Relaxed structures from a DFT study of a neutral Sb atom on Ge's site in clean Ge(001)-2×1

They can include metastable forms and reference structures, such as a clean host or a free molecule. Learned potentials proposed many of the starting structures, and made any amorphous part.

A slab (Ge111H16Sb), relaxed in r2SCAN+rVV10 with the first 32 atoms held:
128
Lattice="11.3144 0 0 0 11.3144 0 0 0 32.5" pbc="T T F"
H 3.415 0.586 6
H 9.072 0.586 6
H 5.071 2.242 6
H 10.728 2.242 6
H 0.586 3.415 6
H 6.244 3.415 6
H 2.242 5.071 6
H 7.899 5.071 6
H 3.415 6.244 6
H 9.072 6.244 6
H 5.071 7.899 6
H 10.728 7.899 6
H 0.586 9.072 6
H 6.244 9.072 6
H 2.242 10.728 6
H 7.899 10.728 6
Ge 4.243 1.414 7
Ge 9.9 1.414 7
Ge 1.414 4.243 7
Ge 7.072 4.243 7
Ge 4.243 7.072 7
Ge 9.9 7.072 7
Ge 1.414 9.9 7
Ge 7.072 9.9 7
Ge 0 0 8.414
Ge 5.657 0 8.414
Ge 2.829 2.829 8.414
Ge 8.486 2.829 8.414
Ge 0 5.657 8.414
Ge 5.657 5.657 8.414
Ge 2.829 8.486 8.414
Ge 8.486 8.486 8.414
Ge 1.414 1.414 9.817
Ge 7.071 1.414 9.824
Ge 4.243 4.243 9.824
Ge 9.9 4.243 9.817
Ge 1.414 7.071 9.824
Ge 7.072 7.072 9.817
Ge 4.243 9.9 9.817
Ge 9.9 9.9 9.824
Ge 2.828 0 11.228
Ge 8.485 0 11.241
Ge 0 2.828 11.228
Ge 5.657 2.829 11.242
Ge 2.829 5.657 11.242
Ge 8.486 5.657 11.228
Ge 0 8.485 11.241
Ge 5.657 8.486 11.228
Ge 4.237 1.409 12.646
Ge 9.906 1.419 12.645
Ge 1.409 4.237 12.646
Ge 7.077 4.248 12.645
Ge 4.248 7.077 12.645
Ge 9.895 7.065 12.646
Ge 1.419 9.906 12.645
Ge 7.065 9.895 12.646
Ge 0.005 0.005 14.064
Ge 2.818 2.818 14.065
Ge 8.496 2.839 14.062
Ge 5.663 5.663 14.064
Ge 11.308 5.65 14.064
Ge 2.838 8.496 14.062
Ge 8.475 8.475 14.064
Ge 5.65 11.308 14.064
Ge 7.075 1.417 15.448
Ge 1.417 7.075 15.448
Ge 1.41 1.41 15.5
Ge 4.24 4.241 15.45
Ge 9.902 4.243 15.498
Ge 7.069 7.069 15.5
Ge 4.243 9.902 15.498
Ge 9.897 9.897 15.45
Ge 8.483 0 16.86
Ge 5.659 2.83 16.861
Ge 11.313 2.827 16.932
Ge 2.83 5.659 16.861
Ge 8.485 5.655 16.932
Ge -0.001 8.483 16.86
Ge 5.655 8.485 16.932
Ge 2.827 11.313 16.932
Ge 4.269 1.44 18.304
Ge 9.87 1.389 18.307
Ge 7.045 4.218 18.31
Ge 1.44 4.269 18.304
Ge 4.218 7.045 18.31
Ge 9.926 7.093 18.305
Ge 1.389 9.87 18.307
Ge 7.093 9.926 18.305
Ge 5.672 0.023 19.733
Ge 8.43 2.774 19.738
Ge 2.891 2.891 19.727
Ge 5.639 5.64 19.741
Ge 0.023 5.672 19.733
Ge 2.775 8.43 19.738
Ge 8.537 8.537 19.725
Ge 11.291 11.291 19.727
Ge 1.438 1.439 21.012
Ge 9.867 4.236 21.041
Ge 7.096 7.097 21.038
Ge 4.235 9.868 21.041
Ge 7.043 1.396 21.25
Ge 1.396 7.043 21.25
Ge 9.915 9.915 21.239
Ge 4.264 4.264 21.257
Ge 2.823 0.005 22.416
Ge 0.004 2.824 22.416
Ge 8.463 5.646 22.45
Ge 5.646 8.464 22.451
Ge 5.665 2.834 22.739
Ge 2.834 5.665 22.739
Ge 11.289 8.463 22.711
Ge 8.463 11.288 22.711
Ge 4.079 1.433 24.026
Ge 9.86 1.561 23.999
Ge 1.434 4.078 24.026
Ge 7.192 4.291 24.026
Ge 4.291 7.191 24.026
Ge 1.562 9.859 23.999
Ge 9.699 7.102 24.05
Ge 7.104 9.698 24.051
Ge 0.699 0.698 24.798
Ge 10.577 4.937 24.781
Ge 4.939 10.576 24.781
Ge 2.382 2.38 25.648
Ge 8.9 3.261 25.591
Ge 3.262 8.9 25.591
Sb 6.059 6.058 25.662
Ge 8.056 8.054 25.732

A slab (Ge111H16Sb), relaxed in r2SCAN+rVV10 with the first 32 atoms held:
128
Lattice="11.3144 0 0 0 11.3144 0 0 0 32.5" pbc="T T F"
H 3.415 0.586 6
H 9.072 0.586 6
H 5.071 2.242 6
H 10.728 2.242 6
H 0.586 3.415 6
H 6.244 3.415 6
H 2.242 5.071 6
H 7.899 5.071 6
H 3.415 6.244 6
H 9.072 6.244 6
H 5.071 7.899 6
H 10.728 7.899 6
H 0.586 9.072 6
H 6.244 9.072 6
H 2.242 10.728 6
H 7.899 10.728 6
Ge 4.243 1.414 7
Ge 9.9 1.414 7
Ge 1.414 4.243 7
Ge 7.072 4.243 7
Ge 4.243 7.072 7
Ge 9.9 7.072 7
Ge 1.414 9.9 7
Ge 7.072 9.9 7
Ge 0 0 8.414
Ge 5.657 0 8.414
Ge 2.829 2.829 8.414
Ge 8.486 2.829 8.414
Ge 0 5.657 8.414
Ge 5.657 5.657 8.414
Ge 2.829 8.486 8.414
Ge 8.486 8.486 8.414
Ge 1.414 1.414 9.818
Ge 7.072 1.414 9.824
Ge 4.243 4.243 9.824
Ge 9.9 4.243 9.818
Ge 1.414 7.072 9.824
Ge 7.071 7.072 9.818
Ge 4.243 9.9 9.818
Ge 9.9 9.9 9.824
Ge 2.829 0 11.226
Ge 8.486 0 11.238
Ge 0 2.829 11.226
Ge 5.657 2.829 11.238
Ge 2.828 5.657 11.238
Ge 8.486 5.658 11.226
Ge 0 8.486 11.238
Ge 5.658 8.486 11.226
Ge 4.238 1.409 12.644
Ge 9.905 1.419 12.644
Ge 1.409 4.238 12.644
Ge 7.076 4.248 12.644
Ge 4.248 7.077 12.644
Ge 9.895 7.067 12.645
Ge 1.419 9.905 12.644
Ge 7.066 9.895 12.644
Ge 0.009 0.009 14.057
Ge 2.823 2.824 14.057
Ge 8.49 2.834 14.056
Ge 11.305 5.648 14.057
Ge 5.666 5.666 14.057
Ge 2.834 8.491 14.056
Ge 8.482 8.482 14.057
Ge 5.648 11.305 14.057
Ge 7.069 1.413 15.448
Ge 4.245 4.245 15.449
Ge 1.412 7.069 15.448
Ge 9.903 9.904 15.45
Ge 1.416 1.417 15.492
Ge 9.897 4.24 15.492
Ge 7.074 7.074 15.49
Ge 4.239 9.898 15.492
Ge 2.828 0 16.915
Ge 8.486 0.003 16.852
Ge 0 2.828 16.915
Ge 5.656 2.828 16.853
Ge 2.827 5.656 16.853
Ge 8.485 5.658 16.912
Ge 0.003 8.487 16.852
Ge 5.658 8.486 16.912
Ge 4.265 1.436 18.299
Ge 9.88 1.39 18.301
Ge 7.048 4.221 18.296
Ge 1.436 4.265 18.299
Ge 4.221 7.048 18.296
Ge 9.926 7.093 18.293
Ge 1.39 9.88 18.301
Ge 7.093 9.926 18.293
Ge 5.701 0.043 19.713
Ge 2.844 2.844 19.713
Ge 8.465 2.811 19.708
Ge 5.611 5.611 19.713
Ge 0.043 5.701 19.713
Ge 2.811 8.465 19.708
Ge 8.514 8.515 19.698
Ge 11.27 11.27 19.722
Ge 1.398 1.399 21.046
Ge 9.918 4.252 21.036
Ge 7.066 7.067 21.011
Ge 4.251 9.919 21.036
Ge 7.09 1.429 21.215
Ge 4.225 4.225 21.22
Ge 1.429 7.09 21.215
Ge 9.882 9.882 21.225
Ge 11.311 2.83 22.433
Ge 8.489 5.679 22.395
Ge 5.678 8.49 22.396
Ge 2.829 11.312 22.433
Ge 8.489 0.009 22.673
Ge 5.634 2.801 22.666
Ge 2.801 5.634 22.665
Ge 0.009 8.489 22.672
Ge 7.136 4.297 23.931
Ge 4.297 7.135 23.932
Ge 4.258 1.263 24.032
Ge 10.062 1.363 24.019
Ge 1.263 4.257 24.032
Ge 9.963 6.891 23.987
Ge 6.891 9.963 23.988
Ge 1.364 10.062 24.019
Ge 7.921 7.92 24.747
Ge 2.119 2.119 24.779
Ge 9.248 3.496 24.794
Ge 3.497 9.247 24.794
Ge 0.444 0.443 25.631
Ge 10.878 5.212 25.64
Sb 6.131 6.131 25.598
Ge 5.213 10.878 25.64

A slab (Ge111H16Sb), relaxed in r2SCAN+rVV10 with the first 32 atoms held:
128
Lattice="11.3144 0 0 0 11.3144 0 0 0 32.5" pbc="T T F"
H 3.415 0.586 6
H 9.072 0.586 6
H 5.071 2.242 6
H 10.728 2.242 6
H 0.586 3.415 6
H 6.244 3.415 6
H 2.242 5.071 6
H 7.899 5.071 6
H 3.415 6.244 6
H 9.072 6.244 6
H 5.071 7.899 6
H 10.728 7.899 6
H 0.586 9.072 6
H 6.244 9.072 6
H 2.242 10.728 6
H 7.899 10.728 6
Ge 4.243 1.414 7
Ge 9.9 1.414 7
Ge 1.414 4.243 7
Ge 7.072 4.243 7
Ge 4.243 7.072 7
Ge 9.9 7.072 7
Ge 1.414 9.9 7
Ge 7.072 9.9 7
Ge 0 0 8.414
Ge 5.657 0 8.414
Ge 2.829 2.829 8.414
Ge 8.486 2.829 8.414
Ge 0 5.657 8.414
Ge 5.657 5.657 8.414
Ge 2.829 8.486 8.414
Ge 8.486 8.486 8.414
Ge 1.414 1.415 9.818
Ge 7.071 1.414 9.824
Ge 4.243 4.243 9.824
Ge 9.9 4.243 9.818
Ge 1.414 7.071 9.824
Ge 7.072 7.072 9.818
Ge 4.243 9.9 9.818
Ge 9.9 9.9 9.825
Ge 2.828 0 11.226
Ge 8.486 0 11.238
Ge 0 2.829 11.226
Ge 5.657 2.828 11.237
Ge 2.829 5.657 11.238
Ge 8.486 5.657 11.226
Ge 0 8.486 11.238
Ge 5.657 8.486 11.226
Ge 4.237 1.409 12.645
Ge 9.905 1.42 12.645
Ge 1.409 4.238 12.645
Ge 7.077 4.247 12.642
Ge 4.248 7.077 12.645
Ge 9.895 7.067 12.645
Ge 1.419 9.905 12.644
Ge 7.067 9.895 12.645
Ge 0.005 0.004 14.057
Ge 2.819 2.819 14.058
Ge 8.493 2.838 14.057
Ge 5.663 5.661 14.055
Ge 11.31 5.653 14.057
Ge 2.837 8.495 14.058
Ge 8.477 8.477 14.058
Ge 5.651 11.309 14.057
Ge 7.073 1.416 15.449
Ge 4.242 4.24 15.447
Ge 1.411 1.411 15.492
Ge 9.901 4.246 15.49
Ge 1.416 7.076 15.45
Ge 7.069 7.067 15.49
Ge 4.244 9.903 15.493
Ge 9.899 9.898 15.451
Ge 2.831 5.658 16.85
Ge 2.827 -0.001 16.917
Ge 5.657 2.828 16.853
Ge 11.31 2.827 16.911
Ge 8.489 5.661 16.915
Ge 0.001 8.489 16.857
Ge 5.656 8.482 16.912
Ge 8.484 11.313 16.854
Ge 4.265 1.437 18.298
Ge 9.874 1.391 18.3
Ge 7.053 4.221 18.294
Ge 1.435 4.266 18.286
Ge 4.218 7.051 18.299
Ge 9.922 7.099 18.304
Ge 1.393 9.877 18.305
Ge 7.096 9.913 18.296
Ge 5.675 0.008 19.704
Ge 8.443 2.791 19.715
Ge 2.86 2.87 19.705
Ge 5.642 5.637 19.704
Ge 0.031 5.682 19.704
Ge 2.786 8.439 19.723
Ge 8.53 8.532 19.728
Ge 11.29 11.294 19.714
Ge 1.421 1.429 21.036
Ge 9.911 4.224 21.025
Ge 7.07 7.091 21.045
Ge 4.225 9.889 21.044
Ge 7.071 1.376 21.206
Ge 4.237 4.276 21.197
Ge 1.398 7.056 21.23
Ge 9.917 9.921 21.237
Ge 0.012 2.841 22.43
Ge 8.56 5.71 22.384
Ge 5.664 8.501 22.442
Ge 2.805 11.304 22.419
Ge 5.549 2.731 22.596
Ge 8.496 0.013 22.695
Ge 2.828 5.654 22.683
Ge 0.003 8.487 22.685
Ge 4.052 1.406 24.03
Ge 9.908 1.562 24.017
Ge 1.469 4.085 24.018
Ge 9.781 7.094 24.04
Ge 4.157 7.269 24.011
Ge 7.1 9.781 24.029
Ge 1.552 9.874 24.019
Sb 7.175 4.224 24.092
Ge 0.716 0.696 24.776
Ge 10.677 4.967 24.788
Ge 6.31 6.573 24.844
Ge 4.946 10.601 24.776
Ge 2.38 2.379 25.642
Ge 8.106 8.118 25.648
Ge 3.244 8.955 25.637
Ge 9.108 3.231 25.744

A slab (Ge111H16Sb), relaxed in r2SCAN+rVV10 with the first 32 atoms held:
128
Lattice="11.3144 0 0 0 11.3144 0 0 0 32.5" pbc="T T F"
H 3.415 0.586 6
H 9.072 0.586 6
H 5.071 2.242 6
H 10.728 2.242 6
H 0.586 3.415 6
H 6.244 3.415 6
H 2.242 5.071 6
H 7.899 5.071 6
H 3.415 6.244 6
H 9.072 6.244 6
H 5.071 7.899 6
H 10.728 7.899 6
H 0.586 9.072 6
H 6.244 9.072 6
H 2.242 10.728 6
H 7.899 10.728 6
Ge 4.243 1.414 7
Ge 9.9 1.414 7
Ge 1.414 4.243 7
Ge 7.072 4.243 7
Ge 4.243 7.072 7
Ge 9.9 7.072 7
Ge 1.414 9.9 7
Ge 7.072 9.9 7
Ge 0 0 8.414
Ge 5.657 0 8.414
Ge 2.829 2.829 8.414
Ge 8.486 2.829 8.414
Ge 0 5.657 8.414
Ge 5.657 5.657 8.414
Ge 2.829 8.486 8.414
Ge 8.486 8.486 8.414
Ge 1.414 1.414 9.818
Ge 7.072 1.414 9.824
Ge 4.243 4.243 9.824
Ge 9.9 4.243 9.818
Ge 1.415 7.071 9.825
Ge 7.071 7.072 9.818
Ge 4.243 9.9 9.818
Ge 9.9 9.9 9.824
Ge 2.828 0 11.226
Ge 8.486 0 11.238
Ge 0 2.829 11.226
Ge 5.657 2.828 11.237
Ge 2.829 5.657 11.238
Ge 8.486 5.658 11.226
Ge 0 8.486 11.238
Ge 5.658 8.486 11.226
Ge 4.238 1.409 12.644
Ge 9.905 1.419 12.645
Ge 1.409 4.238 12.645
Ge 7.075 4.248 12.642
Ge 4.248 7.077 12.645
Ge 9.895 7.067 12.645
Ge 1.419 9.905 12.644
Ge 7.067 9.895 12.645
Ge 0.01 0.008 14.058
Ge 2.824 2.823 14.057
Ge 8.489 2.835 14.055
Ge 11.306 5.649 14.058
Ge 5.666 5.665 14.057
Ge 2.833 8.491 14.057
Ge 8.482 8.482 14.058
Ge 5.647 11.304 14.057
Ge 7.068 1.413 15.447
Ge 4.244 4.245 15.45
Ge 1.417 1.416 15.493
Ge 9.896 4.24 15.49
Ge 1.412 7.07 15.45
Ge 7.075 7.073 15.49
Ge 4.239 9.897 15.492
Ge 9.904 9.902 15.451
Ge 8.486 0.003 16.85
Ge 5.657 2.829 16.853
Ge 11.311 2.828 16.912
Ge 2.827 5.656 16.854
Ge 8.49 5.661 16.915
Ge 0.003 8.486 16.857
Ge 5.656 8.481 16.911
Ge 2.828 11.313 16.917
Ge 4.266 1.436 18.298
Ge 9.879 1.389 18.299
Ge 7.05 4.224 18.294
Ge 1.428 4.267 18.296
Ge 4.22 7.046 18.3
Ge 9.928 7.093 18.304
Ge 1.392 9.879 18.305
Ge 7.094 9.921 18.286
Ge 5.699 0.031 19.705
Ge 2.837 2.847 19.703
Ge 8.466 2.813 19.705
Ge 5.62 5.614 19.715
Ge 0.047 5.701 19.728
Ge 2.809 8.461 19.715
Ge 8.512 8.517 19.703
Ge 11.268 11.271 19.722
Ge 1.403 1.397 21.042
Ge 9.919 4.241 21.045
Ge 7.053 7.083 21.024
Ge 4.257 9.908 21.038
Ge 7.104 1.408 21.197
Ge 4.204 4.242 21.206
Ge 1.435 7.088 21.237
Ge 9.885 9.884 21.229
Ge 0.015 2.835 22.441
Ge 8.539 5.733 22.384
Ge 5.67 8.498 22.43
Ge 2.817 11.292 22.418
Ge 5.559 2.72 22.597
Ge 8.484 -0.001 22.682
Ge 2.842 5.666 22.695
Ge 0.002 8.489 22.685
Ge 4.234 1.224 24.031
Ge 10.099 1.327 24.01
Ge 1.295 4.27 24.029
Ge 9.924 6.952 24.04
Ge 4.392 7.078 24.017
Ge 1.389 10.038 24.019
Ge 6.915 9.954 24.018
Sb 7.053 4.348 24.091
Ge 2.116 2.117 24.778
Ge 9.402 3.48 24.84
Ge 7.798 7.848 24.79
Ge 3.526 9.201 24.772
Ge 0.468 0.414 25.638
Ge 10.945 5.275 25.647
Ge 5.208 10.864 25.641
Ge 6.061 6.279 25.745

A slab (Ge111H16Sb), relaxed in r2SCAN+rVV10 with the first 32 atoms held:
128
Lattice="11.3144 0 0 0 11.3144 0 0 0 32.5" pbc="T T F"
H 3.415 0.586 6
H 9.072 0.586 6
H 5.071 2.242 6
H 10.728 2.242 6
H 0.586 3.415 6
H 6.244 3.415 6
H 2.242 5.071 6
H 7.899 5.071 6
H 3.415 6.244 6
H 9.072 6.244 6
H 5.071 7.899 6
H 10.728 7.899 6
H 0.586 9.072 6
H 6.244 9.072 6
H 2.242 10.728 6
H 7.899 10.728 6
Ge 4.243 1.414 7
Ge 9.9 1.414 7
Ge 1.414 4.243 7
Ge 7.072 4.243 7
Ge 4.243 7.072 7
Ge 9.9 7.072 7
Ge 1.414 9.9 7
Ge 7.072 9.9 7
Ge 0 0 8.414
Ge 5.657 0 8.414
Ge 2.829 2.829 8.414
Ge 8.486 2.829 8.414
Ge 0 5.657 8.414
Ge 5.657 5.657 8.414
Ge 2.829 8.486 8.414
Ge 8.486 8.486 8.414
Ge 1.414 1.414 9.818
Ge 7.072 1.414 9.824
Ge 4.243 4.244 9.824
Ge 9.9 4.243 9.818
Ge 1.414 7.071 9.824
Ge 7.072 7.072 9.818
Ge 4.243 9.9 9.818
Ge 9.9 9.9 9.824
Ge 2.828 0 11.226
Ge 8.486 0 11.238
Ge 0 2.829 11.226
Ge 5.657 2.829 11.236
Ge 2.829 5.657 11.238
Ge 8.486 5.657 11.226
Ge 0 8.486 11.237
Ge 5.657 8.486 11.226
Ge 4.239 1.41 12.643
Ge 9.905 1.419 12.645
Ge 1.409 4.238 12.645
Ge 7.076 4.247 12.643
Ge 4.247 7.077 12.645
Ge 9.895 7.067 12.644
Ge 1.419 9.905 12.644
Ge 7.067 9.895 12.645
Ge 0.004 0.004 14.058
Ge 2.821 2.82 14.056
Ge 8.494 2.838 14.056
Ge 5.662 5.661 14.056
Ge 11.31 5.653 14.057
Ge 2.836 8.495 14.058
Ge 8.478 8.477 14.058
Ge 5.652 11.31 14.055
Ge 7.075 1.415 15.448
Ge 4.239 4.243 15.449
Ge 1.414 1.41 15.489
Ge 9.9 4.247 15.49
Ge 1.415 7.075 15.451
Ge 7.07 7.066 15.49
Ge 4.244 9.905 15.49
Ge 9.899 9.897 15.452
Ge 5.657 2.829 16.849
Ge 0 2.829 16.906
Ge 2.829 5.659 16.855
Ge 8.489 5.661 16.917
Ge 0 8.486 16.859
Ge 5.657 8.486 16.906
Ge 2.825 11.311 16.917
Ge 8.485 11.313 16.855
Ge 4.265 1.439 18.293
Ge 9.887 1.388 18.293
Ge 7.05 4.218 18.293
Ge 1.427 4.27 18.293
Ge 4.215 7.062 18.296
Ge 9.922 7.097 18.308
Ge 1.392 9.874 18.308
Ge 7.099 9.909 18.295
Ge 8.468 2.802 19.702
Ge 2.847 2.855 19.701
Ge 0.022 5.681 19.719
Ge 5.654 5.661 19.694
Ge 2.783 8.442 19.732
Ge 8.532 8.53 19.731
Ge 5.66 11.31 19.695
Ge 11.292 11.291 19.718
Ge 1.416 1.424 21.051
Ge 9.898 4.235 21.053
Ge 7.085 7.088 21.057
Ge 4.228 9.884 21.058
Ge 7.141 1.313 21.153
Ge 4.173 4.345 21.153
Ge 1.388 7.062 21.239
Ge 9.926 9.91 21.239
Ge 0 2.829 22.437
Ge 8.514 5.679 22.429
Ge 5.657 8.486 22.441
Ge 2.799 11.295 22.429
Sb 5.657 2.828 22.745
Ge 2.803 5.672 22.714
Ge -0.001 8.486 22.7
Ge 8.511 11.299 22.714
Ge 9.878 1.577 24.028
Ge 1.438 4.079 24.029
Ge 9.763 7.103 24.035
Ge 4.214 7.225 24.03
Ge 7.101 9.745 24.031
Ge 1.55 9.869 24.034
Ge 3.974 1.327 24.143
Ge 7.339 4.33 24.143
Ge 0.676 0.685 24.79
Ge 10.639 4.971 24.787
Ge 6.36 6.432 24.819
Ge 4.954 10.538 24.815
Ge 8.069 8.071 25.649
Ge 3.246 8.9 25.645
Ge 2.304 2.384 25.7
Ge 9.011 3.273 25.697

A slab (Ge111H16Sb), relaxed in r2SCAN+rVV10 with the first 32 atoms held:
128
Lattice="11.3144 0 0 0 11.3144 0 0 0 32.5" pbc="T T F"
H 3.415 0.586 6
H 9.072 0.586 6
H 5.071 2.242 6
H 10.728 2.242 6
H 0.586 3.415 6
H 6.244 3.415 6
H 2.242 5.071 6
H 7.899 5.071 6
H 3.415 6.244 6
H 9.072 6.244 6
H 5.071 7.899 6
H 10.728 7.899 6
H 0.586 9.072 6
H 6.244 9.072 6
H 2.242 10.728 6
H 7.899 10.728 6
Ge 4.243 1.414 7
Ge 9.9 1.414 7
Ge 1.414 4.243 7
Ge 7.072 4.243 7
Ge 4.243 7.072 7
Ge 9.9 7.072 7
Ge 1.414 9.9 7
Ge 7.072 9.9 7
Ge 0 0 8.414
Ge 5.657 0 8.414
Ge 2.829 2.829 8.414
Ge 8.486 2.829 8.414
Ge 0 5.657 8.414
Ge 5.657 5.657 8.414
Ge 2.829 8.486 8.414
Ge 8.486 8.486 8.414
Ge 1.414 1.414 9.818
Ge 7.072 1.414 9.824
Ge 4.242 4.243 9.824
Ge 9.9 4.243 9.818
Ge 1.414 7.072 9.824
Ge 7.071 7.071 9.818
Ge 4.243 9.9 9.818
Ge 9.9 9.9 9.824
Ge 2.828 0 11.226
Ge 8.486 0 11.238
Ge 0 2.829 11.226
Ge 5.657 2.829 11.236
Ge 2.828 5.657 11.238
Ge 8.486 5.657 11.226
Ge 0 8.486 11.238
Ge 5.657 8.486 11.226
Ge 4.239 1.41 12.643
Ge 9.905 1.419 12.645
Ge 1.409 4.238 12.645
Ge 7.075 4.247 12.643
Ge 4.247 7.077 12.645
Ge 9.895 7.067 12.644
Ge 1.419 9.905 12.644
Ge 7.067 9.895 12.645
Ge 0.009 0.008 14.058
Ge 2.825 2.823 14.055
Ge 8.489 2.834 14.056
Ge 11.305 5.649 14.058
Ge 5.666 5.665 14.056
Ge 2.832 8.49 14.057
Ge 8.482 8.481 14.058
Ge 5.648 11.306 14.056
Ge 7.071 1.411 15.449
Ge 4.243 4.247 15.449
Ge 1.419 1.416 15.49
Ge 9.895 4.242 15.49
Ge 1.41 7.071 15.452
Ge 7.075 7.072 15.49
Ge 4.239 9.9 15.49
Ge 9.903 9.901 15.452
Ge 5.657 2.829 16.849
Ge 8.487 0 16.855
Ge 0 2.829 16.906
Ge 2.827 5.657 16.855
Ge 8.489 5.661 16.917
Ge 0 8.486 16.859
Ge 5.657 8.486 16.906
Ge 2.825 11.311 16.917
Ge 4.267 1.436 18.293
Ge 9.891 1.386 18.295
Ge 7.047 4.221 18.293
Ge 1.423 4.271 18.295
Ge 4.216 7.058 18.293
Ge 9.926 7.094 18.308
Ge 1.389 9.878 18.308
Ge 7.098 9.913 18.293
Ge 5.684 0.018 19.702
Ge 2.824 2.832 19.694
Ge 8.49 2.826 19.695
Ge 5.631 5.639 19.702
Ge 0.044 5.703 19.731
Ge 2.805 8.464 19.719
Ge 8.509 8.508 19.719
Ge 11.271 11.269 19.731
Ge 1.397 1.401 21.058
Ge 9.916 4.257 21.058
Ge 7.062 7.07 21.052
Ge 4.251 9.903 21.052
Ge 7.173 1.345 21.153
Ge 4.141 4.312 21.153
Ge 1.424 7.097 21.239
Ge 9.891 9.874 21.239
Ge -0.001 2.829 22.441
Ge 8.506 5.686 22.429
Ge 5.657 8.486 22.437
Ge 2.807 11.286 22.429
Sb 5.657 2.829 22.745
Ge 2.813 5.682 22.714
Ge 0 8.486 22.7
Ge 8.501 11.289 22.714
Ge 10.054 1.385 24.031
Ge 1.261 4.272 24.03
Ge 9.932 6.935 24.034
Ge 4.406 7.047 24.029
Ge 6.909 9.923 24.028
Ge 1.384 10.036 24.035
Ge 4.156 1.146 24.143
Ge 7.159 4.511 24.143
Ge 2.053 2.125 24.818
Ge 9.262 3.531 24.817
Ge 7.8 7.809 24.788
Ge 3.515 9.161 24.788
Ge 0.415 0.417 25.647
Ge 10.9 5.239 25.647
Ge 6.102 6.182 25.698
Ge 5.213 10.789 25.698

A slab (Ge111H16Sb), relaxed in r2SCAN+rVV10 with the first 32 atoms held:
128
Lattice="11.3144 0 0 0 11.3144 0 0 0 32.5" pbc="T T F"
H 3.415 0.586 6
H 9.072 0.586 6
H 5.071 2.242 6
H 10.728 2.242 6
H 0.586 3.415 6
H 6.244 3.415 6
H 2.242 5.071 6
H 7.899 5.071 6
H 3.415 6.244 6
H 9.072 6.244 6
H 5.071 7.899 6
H 10.728 7.899 6
H 0.586 9.072 6
H 6.244 9.072 6
H 2.242 10.728 6
H 7.899 10.728 6
Ge 4.243 1.414 7
Ge 9.9 1.414 7
Ge 1.414 4.243 7
Ge 7.072 4.243 7
Ge 4.243 7.072 7
Ge 9.9 7.072 7
Ge 1.414 9.9 7
Ge 7.072 9.9 7
Ge 0 0 8.414
Ge 5.657 0 8.414
Ge 2.829 2.829 8.414
Ge 8.486 2.829 8.414
Ge 0 5.657 8.414
Ge 5.657 5.657 8.414
Ge 2.829 8.486 8.414
Ge 8.486 8.486 8.414
Ge 1.414 1.415 9.818
Ge 7.071 1.414 9.825
Ge 4.243 4.243 9.825
Ge 9.901 4.242 9.817
Ge 1.414 7.071 9.825
Ge 7.071 7.072 9.817
Ge 4.243 9.9 9.818
Ge 9.9 9.9 9.825
Ge 2.828 0 11.224
Ge 8.486 0 11.239
Ge 0 2.828 11.226
Ge 5.657 2.829 11.239
Ge 2.829 5.657 11.239
Ge 8.486 5.657 11.222
Ge 0 8.486 11.239
Ge 5.657 8.486 11.226
Ge 4.237 1.408 12.644
Ge 9.906 1.419 12.645
Ge 1.409 4.237 12.645
Ge 7.078 4.25 12.642
Ge 4.248 7.078 12.646
Ge 9.893 7.065 12.642
Ge 1.42 9.906 12.644
Ge 7.065 9.895 12.646
Ge 0.007 0.005 14.058
Ge 2.819 2.817 14.058
Ge 8.496 2.84 14.056
Ge 5.664 5.663 14.056
Ge 11.307 5.651 14.056
Ge 2.838 8.497 14.058
Ge 8.475 8.474 14.056
Ge 5.65 11.309 14.058
Ge 7.072 1.421 15.444
Ge 4.244 4.239 15.445
Ge 1.412 7.076 15.444
Ge 9.899 9.893 15.444
Ge 1.413 1.41 15.497
Ge 9.905 4.243 15.495
Ge 7.066 7.071 15.495
Ge 4.244 9.904 15.497
Ge 8.485 0 16.838
Ge 2.828 5.658 16.839
Ge 2.828 0 16.924
Ge 0.001 2.827 16.921
Ge 5.656 2.827 16.855
Ge 8.486 5.657 16.915
Ge 0.001 8.487 16.855
Ge 5.655 8.488 16.921
Ge 4.267 1.44 18.306
Ge 9.877 1.376 18.293
Ge 7.051 4.219 18.298
Ge 1.455 4.263 18.292
Ge 4.202 7.052 18.293
Ge 9.921 7.095 18.298
Ge 1.39 9.874 18.306
Ge 7.094 9.939 18.293
Ge 5.679 0.026 19.722
Ge 8.424 2.753 19.705
Ge 2.88 2.875 19.727
Ge 5.607 5.621 19.696
Ge 0.05 5.693 19.697
Ge 2.778 8.44 19.728
Ge 8.548 8.562 19.704
Ge 11.292 11.288 19.721
Ge 1.438 1.417 21.036
Ge 9.99 4.127 20.956
Ge 6.981 7.189 20.955
Ge 4.218 9.899 21.039
Ge 4.257 4.261 21.25
Ge 7.055 1.391 21.254
Ge 1.4 7.053 21.25
Ge 9.917 9.923 21.253
Ge 2.827 0.002 22.427
Sb 8.484 5.658 22.444
Ge 0.035 2.794 22.456
Ge 5.622 8.52 22.457
Ge 8.486 0 22.711
Ge 5.638 2.812 22.704
Ge 2.828 5.657 22.703
Ge 0.018 8.502 22.704
Ge 4.077 1.429 24.029
Ge 9.884 1.553 24.04
Ge 1.452 4.088 24.034
Ge 4.206 7.224 24.033
Ge 7.09 9.76 24.041
Ge 1.579 9.885 24.029
Ge 7.13 4.149 24.183
Ge 9.841 7.165 24.183
Ge 0.711 0.699 24.784
Ge 10.635 4.941 24.795
Ge 6.337 6.372 24.799
Ge 4.947 10.614 24.781
Ge 2.381 2.373 25.641
Ge 3.278 8.941 25.638
Ge 8.98 3.258 25.671
Ge 7.993 8.056 25.675
